Relaxed structures: P6/mmm LaCu2(0001) on Pbcm PbO(100)

7 cells of LaCu2(0001) on 4 of PbO(100), with [1-540] along [01-2]; the film is strained by −2.9% and −3.7% in the plane and +5.4% along its normal. The learned potential PET-MAD placed the film on the substrate, for up to three pairs of terminations. DFT then relaxed up to 6 Å on each side of the interface, with the rest of the substrate held and the rest of the film rigid, and the same atoms of each slab alone.

The interface (42 Cu, 21 La, 64 O and 64 Pb atoms), relaxed in r2SCAN+rVV10:
191
Lattice="9.448 5.5022 0 -9.448 5.5022 0 0 0 46.08" pbc="T T F"
Pb -1.169 2.788 6.583
Pb 3.555 2.788 6.583
Pb -8.255 5.419 6.581
Pb -3.531 5.42 6.581
Pb 1.193 5.42 6.581
Pb 5.917 5.42 6.581
Pb -1.169 8.29 6.583
Pb 3.555 8.29 6.583
O -3.53 3.232 7.146
O 1.194 3.232 7.146
O -5.893 4.978 7.145
O -1.169 4.978 7.145
O 3.555 4.978 7.145
O 8.279 4.978 7.145
O -3.53 8.734 7.146
O 1.194 8.734 7.146
O -1.167 2.225 8.739
O 3.557 2.225 8.739
O -8.256 5.987 8.736
O -3.532 5.987 8.736
O 1.192 5.987 8.736
O 5.916 5.987 8.736
O -1.167 7.727 8.739
O 3.557 7.727 8.739
Pb -3.528 2.67 9.304
Pb 1.196 2.67 9.304
Pb -5.891 5.541 9.3
Pb -1.167 5.541 9.3
Pb 3.558 5.541 9.3
Pb 8.281 5.541 9.3
Pb -3.528 8.172 9.304
Pb 1.196 8.172 9.304
Pb -1.181 2.809 12.512
Pb 3.543 2.809 12.512
Pb -8.267 5.444 12.512
Pb -3.543 5.444 12.512
Pb 1.181 5.444 12.512
Pb 5.905 5.444 12.512
Pb -1.181 8.311 12.512
Pb 3.543 8.311 12.512
O -3.543 3.254 13.082
O 1.181 3.254 13.082
O -5.905 4.999 13.082
O -1.181 4.999 13.082
O 3.543 4.999 13.082
O 8.267 4.999 13.082
O -3.543 8.756 13.082
O 1.181 8.756 13.082
O -1.181 2.248 14.674
O 3.543 2.248 14.674
O -8.267 6.005 14.674
O -3.543 6.005 14.674
O 1.181 6.005 14.674
O 5.905 6.005 14.674
O -1.181 7.75 14.674
O 3.543 7.75 14.674
Pb -3.543 2.693 15.244
Pb 1.181 2.693 15.244
Pb -5.905 5.56 15.244
Pb -1.181 5.56 15.244
Pb 3.543 5.56 15.244
Pb 8.267 5.56 15.244
Pb -3.543 8.195 15.244
Pb 1.181 8.195 15.244
Pb -1.181 2.809 18.427
Pb 3.543 2.809 18.427
Pb -8.267 5.444 18.427
Pb -3.543 5.444 18.427
Pb 1.181 5.444 18.427
Pb 5.905 5.444 18.427
Pb -1.181 8.311 18.427
Pb 3.543 8.311 18.427
O -3.543 3.254 18.997
O 1.181 3.254 18.997
O -5.905 4.999 18.997
O -1.181 4.999 18.997
O 3.543 4.999 18.997
O 8.267 4.999 18.997
O -3.543 8.756 18.997
O 1.181 8.756 18.997
O -1.181 2.248 20.589
O 3.543 2.248 20.589
O -8.267 6.005 20.589
O -3.543 6.005 20.589
O 1.181 6.005 20.589
O 5.905 6.005 20.589
O -1.181 7.75 20.589
O 3.543 7.75 20.589
Pb -3.543 2.693 21.159
Pb 1.181 2.693 21.159
Pb -5.905 5.56 21.159
Pb -1.181 5.56 21.159
Pb 3.543 5.56 21.159
Pb 8.267 5.56 21.159
Pb -3.543 8.195 21.159
Pb 1.181 8.195 21.159
Pb -3.54 5.586 24.225
Pb 3.534 8.475 24.229
Pb -1.183 2.953 24.313
Pb -8.271 5.607 24.297
Pb 1.194 5.602 24.33
Pb -1.203 8.471 24.307
Pb 3.543 2.928 24.456
Pb 5.894 5.641 24.454
O -3.544 3.388 24.834
O -5.907 5.177 24.828
O -1.15 5.157 24.838
O 1.142 8.909 24.828
O 1.193 3.403 24.921
O 5.885 3.447 24.938
O 8.246 5.172 24.911
O 3.552 5.125 24.952
O -3.548 6.207 26.344
O 3.536 7.875 26.356
O -1.239 2.441 26.507
O -8.218 6.136 26.476
O 1.18 6.204 26.504
O -1.186 7.865 26.474
O 3.513 2.442 26.735
O 5.929 6.121 26.73
Pb -3.61 2.908 27.012
Pb -5.846 5.658 27.003
Pb -1.192 5.672 26.991
Pb 1.169 8.408 26.987
Pb 1.13 2.839 27.062
Pb 3.486 5.734 27.067
Pb 8.316 5.725 27.057
Pb -3.489 8.347 27.055
La 6.002 5.807 29.641
La 3.382 2.69 29.65
La -0.813 3.497 29.72
La 0.731 10.506 29.747
La -4.777 4.248 29.886
La 1.897 6.586 29.911
La -1.992 7.412 29.934
Cu -1.164 1.105 31.492
Cu 1.08 1.902 31.492
Cu -2.969 2.653 31.584
Cu 5.586 3.48 31.572
Cu 1.516 4.22 31.559
Cu 3.777 5.025 31.56
Cu -6.566 5.849 31.604
Cu -4.313 6.637 31.613
Cu 4.226 7.364 31.598
Cu -1.601 9.789 31.573
Cu -2.53 5.022 31.672
Cu -0.274 5.809 31.713
Cu 0.187 8.192 31.72
Cu 2.441 8.977 31.682
La 3.32 2.698 33.566
La -0.723 3.436 33.594
La -4.769 4.252 33.644
La 6.037 5.818 33.562
La 1.993 6.587 33.648
La 0.632 10.579 33.604
La -2.081 7.42 33.655
Cu -1.167 1.111 35.667
Cu 1.085 1.903 35.672
Cu -2.964 2.689 35.672
Cu 5.582 3.469 35.667
Cu 1.533 4.255 35.667
Cu -2.517 5.041 35.667
Cu 3.785 5.047 35.672
Cu -6.566 5.827 35.667
Cu -0.264 5.833 35.672
Cu -4.314 6.619 35.672
Cu 4.232 7.399 35.667
Cu 0.183 8.185 35.667
Cu 2.435 8.977 35.672
Cu -1.614 9.764 35.672
La 3.34 2.688 37.687
La -0.709 3.474 37.687
La -4.758 4.26 37.687
La 6.04 5.832 37.687
La 1.99 6.618 37.687
La -2.059 7.404 37.687
La 0.641 10.548 37.687
Cu -1.161 1.115 39.572
Cu 1.092 1.908 39.574
Cu -2.957 2.694 39.574
Cu 5.587 3.473 39.572
Cu 1.538 4.259 39.572
Cu -2.511 5.045 39.572
Cu 3.791 5.052 39.574
Cu -6.56 5.831 39.572
Cu -0.258 5.838 39.574
Cu -4.307 6.624 39.574
Cu 4.237 7.403 39.572
Cu 0.188 8.189 39.572
Cu 2.442 8.982 39.574
Cu -1.607 9.768 39.574

The strained slab of P6/mmm LaCu2(0001) alone (42 Cu and 21 La atoms), relaxed in r2SCAN+rVV10:
63
Lattice="9.448 5.5022 0 -9.448 5.5022 0 0 0 23.04" pbc="T T F"
La 3.337 2.699 6.644
La -0.712 3.486 6.646
La -4.76 4.271 6.644
La 6.036 5.842 6.642
La 1.986 6.629 6.644
La -2.061 7.413 6.645
La 0.638 10.559 6.643
Cu -1.167 1.123 8.417
Cu 1.088 1.918 8.418
Cu -2.961 2.703 8.418
Cu 5.582 3.481 8.417
Cu 1.533 4.268 8.42
Cu -2.516 5.053 8.421
Cu 3.788 5.062 8.417
Cu -6.566 5.84 8.418
Cu -0.261 5.848 8.422
Cu -4.311 6.634 8.419
Cu 4.232 7.412 8.417
Cu 0.183 8.198 8.419
Cu 2.438 8.992 8.417
Cu -1.611 9.778 8.416
La 3.331 2.702 10.423
La -0.718 3.487 10.425
La -4.768 4.274 10.424
La 6.031 5.846 10.422
La 1.982 6.632 10.424
La -2.067 7.418 10.425
La 0.632 10.562 10.423
Cu -1.165 1.13 12.472
Cu 1.087 1.922 12.476
Cu -2.962 2.708 12.476
Cu 5.583 3.488 12.472
Cu 1.534 4.274 12.472
Cu -2.515 5.06 12.472
Cu 3.786 5.066 12.476
Cu -6.564 5.846 12.472
Cu -0.263 5.852 12.476
Cu -4.312 6.638 12.476
Cu 4.234 7.418 12.472
Cu 0.184 8.204 12.472
Cu 2.437 8.996 12.476
Cu -1.612 9.783 12.476
La 3.342 2.707 14.491
La -0.707 3.493 14.491
La -4.757 4.279 14.491
La 6.041 5.851 14.491
La 1.992 6.637 14.491
La -2.057 7.423 14.491
La 0.642 10.567 14.491
Cu -1.16 1.134 16.376
Cu 1.094 1.927 16.378
Cu -2.956 2.713 16.378
Cu 5.589 3.492 16.376
Cu 1.54 4.278 16.376
Cu -2.509 5.064 16.376
Cu 3.793 5.071 16.378
Cu -6.559 5.85 16.376
Cu -0.256 5.857 16.378
Cu -4.305 6.643 16.378
Cu 4.239 7.422 16.376
Cu 0.19 8.208 16.376
Cu 2.443 9.001 16.378
Cu -1.606 9.787 16.378

The interface (42 Cu, 21 La, 64 O and 64 Pb atoms), relaxed in r2SCAN+rVV10:
191
Lattice="9.448 5.5022 0 -9.448 5.5022 0 0 0 46.08" pbc="T T F"
Pb -1.169 2.788 6.68
Pb 3.555 2.788 6.68
Pb -8.255 5.419 6.678
Pb -3.531 5.42 6.678
Pb 1.193 5.42 6.678
Pb 5.917 5.42 6.678
Pb -1.169 8.29 6.68
Pb 3.555 8.29 6.68
O -3.53 3.232 7.244
O 1.194 3.232 7.244
O -5.893 4.978 7.242
O -1.169 4.978 7.242
O 3.555 4.978 7.242
O 8.279 4.978 7.242
O -3.53 8.734 7.244
O 1.194 8.734 7.244
O -1.167 2.225 8.836
O 3.557 2.225 8.836
O -8.256 5.987 8.834
O -3.532 5.987 8.834
O 1.192 5.987 8.834
O 5.916 5.987 8.834
O -1.167 7.727 8.836
O 3.557 7.727 8.836
Pb -3.528 2.67 9.401
Pb 1.196 2.67 9.401
Pb -5.891 5.541 9.398
Pb -1.167 5.541 9.398
Pb 3.558 5.541 9.398
Pb 8.281 5.541 9.398
Pb -3.528 8.172 9.401
Pb 1.196 8.172 9.401
Pb -1.181 2.809 12.609
Pb 3.543 2.809 12.609
Pb -8.267 5.444 12.609
Pb -3.543 5.444 12.609
Pb 1.181 5.444 12.609
Pb 5.905 5.444 12.609
Pb -1.181 8.311 12.609
Pb 3.543 8.311 12.609
O -3.543 3.254 13.18
O 1.181 3.254 13.18
O -5.905 4.999 13.18
O -1.181 4.999 13.18
O 3.543 4.999 13.18
O 8.267 4.999 13.18
O -3.543 8.756 13.18
O 1.181 8.756 13.18
O -1.181 2.248 14.771
O 3.543 2.248 14.771
O -8.267 6.005 14.771
O -3.543 6.005 14.771
O 1.181 6.005 14.771
O 5.905 6.005 14.771
O -1.181 7.75 14.771
O 3.543 7.75 14.771
Pb -3.543 2.693 15.341
Pb 1.181 2.693 15.341
Pb -5.905 5.56 15.341
Pb -1.181 5.56 15.341
Pb 3.543 5.56 15.341
Pb 8.267 5.56 15.341
Pb -3.543 8.195 15.341
Pb 1.181 8.195 15.341
Pb -1.181 2.809 18.524
Pb 3.543 2.809 18.524
Pb -8.267 5.444 18.524
Pb -3.543 5.444 18.524
Pb 1.181 5.444 18.524
Pb 5.905 5.444 18.524
Pb -1.181 8.311 18.524
Pb 3.543 8.311 18.524
O -3.543 3.254 19.095
O 1.181 3.254 19.095
O -5.905 4.999 19.095
O -1.181 4.999 19.095
O 3.543 4.999 19.095
O 8.267 4.999 19.095
O -3.543 8.756 19.095
O 1.181 8.756 19.095
O -1.181 2.248 20.686
O 3.543 2.248 20.686
O -8.267 6.005 20.686
O -3.543 6.005 20.686
O 1.181 6.005 20.686
O 5.905 6.005 20.686
O -1.181 7.75 20.686
O 3.543 7.75 20.686
Pb -3.543 2.693 21.256
Pb 1.181 2.693 21.256
Pb -5.905 5.56 21.256
Pb -1.181 5.56 21.256
Pb 3.543 5.56 21.256
Pb 8.267 5.56 21.256
Pb -3.543 8.195 21.256
Pb 1.181 8.195 21.256
Pb -1.225 2.85 24.42
Pb 3.537 2.845 24.397
Pb -8.242 5.471 24.43
Pb -3.554 5.481 24.444
Pb 1.131 5.487 24.442
Pb 5.899 5.474 24.391
Pb -1.152 8.333 24.446
Pb 3.521 8.345 24.444
O 1.166 3.291 24.943
O 3.53 5.029 24.94
O 8.264 5.028 24.948
O -3.547 8.798 24.947
O -3.561 3.297 25.004
O -5.907 5.024 25.018
O -1.198 5.023 25.013
O 1.176 8.801 25.024
O -1.187 2.279 26.577
O 3.518 2.309 26.564
O -8.282 6.044 26.587
O 1.179 6.017 26.621
O 5.907 6.019 26.555
O -3.558 6.066 26.602
O -1.196 7.796 26.625
O 3.539 7.759 26.6
Pb 1.156 2.732 27.1
Pb 3.5 5.54 27.118
Pb 8.272 5.6 27.102
Pb -3.517 8.29 27.133
Pb -3.602 2.674 27.163
Pb -1.229 5.578 27.216
Pb -5.872 5.652 27.183
Pb 1.188 8.226 27.225
Cu -1.843 2.877 29.608
Cu -5.958 3.762 29.575
Cu -3.659 4.445 29.59
Cu -7.768 5.344 29.583
Cu 0.827 6.078 29.614
Cu -0.994 7.658 29.612
Cu 4.454 2.92 29.686
Cu 0.395 3.717 29.689
Cu 4.817 5.28 29.703
Cu 7.072 6.053 29.736
Cu -3.237 6.812 29.721
Cu 3.074 6.899 29.744
Cu -0.565 10.022 29.679
Cu 2.191 2.172 29.756
La -1.41 5.283 31.579
La -5.501 6.036 31.594
La 5.334 7.677 31.609
La 1.245 8.449 31.57
La -0.088 1.356 31.652
La 2.624 4.52 31.677
La -2.798 9.196 31.66
Cu 2.161 2.135 33.67
Cu -1.887 2.936 33.669
Cu 4.414 2.922 33.68
Cu -5.937 3.719 33.657
Cu 0.365 3.724 33.681
Cu -3.684 4.502 33.658
Cu -7.734 5.282 33.665
Cu 4.861 5.293 33.683
Cu 0.813 6.083 33.661
Cu 7.114 6.08 33.672
Cu -3.238 6.845 33.651
Cu 3.065 6.877 33.653
Cu -0.986 7.642 33.657
Cu -0.538 9.997 33.678
La -0.087 1.359 35.684
La 2.613 4.503 35.684
La -1.437 5.289 35.684
La -5.486 6.075 35.684
La 5.312 7.647 35.684
La 1.263 8.433 35.684
La -2.786 9.219 35.684
Cu 2.17 2.141 37.756
Cu -1.879 2.927 37.756
Cu 4.422 2.933 37.757
Cu -5.928 3.713 37.756
Cu 0.373 3.719 37.757
Cu -3.676 4.505 37.757
Cu -7.726 5.291 37.757
Cu 4.87 5.285 37.756
Cu 0.821 6.071 37.756
Cu 7.121 6.077 37.757
Cu -3.228 6.857 37.756
Cu 3.072 6.863 37.757
Cu -0.977 7.649 37.757
Cu -0.529 10.001 37.756
La -0.078 1.352 39.508
La 2.621 4.497 39.508
La -1.428 5.282 39.508
La -5.477 6.069 39.508
La 5.321 7.641 39.508
La 1.272 8.427 39.508
La -2.777 9.213 39.508

The strained slab of P6/mmm LaCu2(0001) alone (42 Cu and 21 La atoms), relaxed in r2SCAN+rVV10:
63
Lattice="9.448 5.5022 0 -9.448 5.5022 0 0 0 23.04" pbc="T T F"
Cu 2.157 2.137 6.598
Cu -1.892 2.921 6.597
Cu 4.413 2.93 6.597
Cu -5.943 3.71 6.597
Cu 0.363 3.716 6.596
Cu -3.687 4.5 6.596
Cu -7.738 5.289 6.596
Cu 4.853 5.281 6.597
Cu 0.805 6.066 6.597
Cu 7.109 6.074 6.597
Cu -3.243 6.85 6.597
Cu 3.06 6.862 6.597
Cu -0.988 7.647 6.597
Cu -0.545 9.997 6.597
La -0.091 1.354 8.513
La 2.609 4.498 8.513
La -1.44 5.283 8.513
La -5.489 6.07 8.513
La 5.308 7.642 8.513
La 1.258 8.429 8.513
La -2.791 9.214 8.513
Cu 2.158 2.139 10.543
Cu -1.891 2.925 10.543
Cu 4.409 2.926 10.543
Cu -5.941 3.711 10.543
Cu 0.36 3.712 10.543
Cu -3.689 4.498 10.543
Cu -7.739 5.284 10.543
Cu 4.857 5.283 10.543
Cu 0.808 6.069 10.543
Cu 7.108 6.071 10.543
Cu -3.241 6.855 10.543
Cu 3.059 6.857 10.543
Cu -0.99 7.642 10.543
Cu -0.542 9.999 10.543
La -0.09 1.354 12.558
La 2.609 4.498 12.558
La -1.44 5.284 12.558
La -5.489 6.07 12.558
La 5.309 7.642 12.558
La 1.26 8.428 12.558
La -2.789 9.214 12.558
Cu 2.167 2.135 14.63
Cu -1.882 2.921 14.63
Cu 4.419 2.928 14.632
Cu -5.931 3.708 14.63
Cu 0.37 3.714 14.632
Cu -3.68 4.5 14.632
Cu -7.729 5.286 14.632
Cu 4.867 5.28 14.63
Cu 0.818 6.066 14.63
Cu 7.118 6.072 14.632
Cu -3.232 6.852 14.63
Cu 3.069 6.858 14.632
Cu -0.98 7.644 14.632
Cu -0.532 9.996 14.63
La -0.081 1.347 16.382
La 2.618 4.491 16.382
La -1.431 5.277 16.382
La -5.48 6.063 16.382
La 5.318 7.635 16.382
La 1.268 8.422 16.382
La -2.781 9.208 16.382
